Relaxed crystal structures

Li4Ni5O10 (C2/m), relaxed in r2SCAN+U:
{"group": "C2/m", "cell": {"a": 4.884, "b": 14.367, "c": 5.016, "beta": 108.11}, "sites": [["Ni", "2c", 0, 0, 0.5], ["Ni", "4h", 0, 0.4035, 0.5], ["Ni", "4h", 0, 0.2026, 0.5], ["Li", "4g", 0, 0.1005, 0], ["Li", "4g", 0, 0.3218, 0], ["O", "4i", 0.2572, 0, 0.2904], ["O", "8j", 0.2809, 0.1877, 0.27], ["O", "8j", 0.2603, 0.4057, 0.2941]]}

Ni2O3 (R-3), relaxed in r2SCANh:
{"group": "R-3", "cell": {"a": 4.812, "c": 13.359}, "sites": [["Ni", "6c", 0, 0, 0.3558], ["Ni", "6c", 0, 0, 0.159], ["O", "18f", 0.3136, 0.0179, 0.2445]]}

Ni7O8 (C2/m), relaxed in r2SCAN+U:
{"group": "C2/m", "cell": {"a": 10.166, "b": 5.864, "c": 5.052, "beta": 109.87}, "sites": [["Ni", "2b", 0, 0.5, 0], ["Ni", "4e", 0.25, 0.25, 0], ["Ni", "4h", 0, 0.2424, 0.5], ["Ni", "4i", 0.2454, 0, 0.4858], ["O", "4i", 0.8663, 0, 0.2702], ["O", "4i", 0.3748, 0, 0.2486], ["O", "8j", 0.1331, 0.2682, 0.2669]]}

Ni7O8 (Cmmm), relaxed in r2SCAN+U:
{"group": "Cmmm", "cell": {"a": 16.437, "b": 5.961, "c": 2.902}, "sites": [["Ni", "2a", 0, 0, 0], ["Ni", "8q", 0.1208, 0.2627, 0.5], ["Ni", "4g", 0.2487, 0, 0], ["O", "4j", 0, 0.2044, 0.5], ["O", "4g", 0.1176, 0, 0], ["O", "4g", 0.3694, 0, 0], ["O", "4f", 0.25, 0.25, 0.5]]}
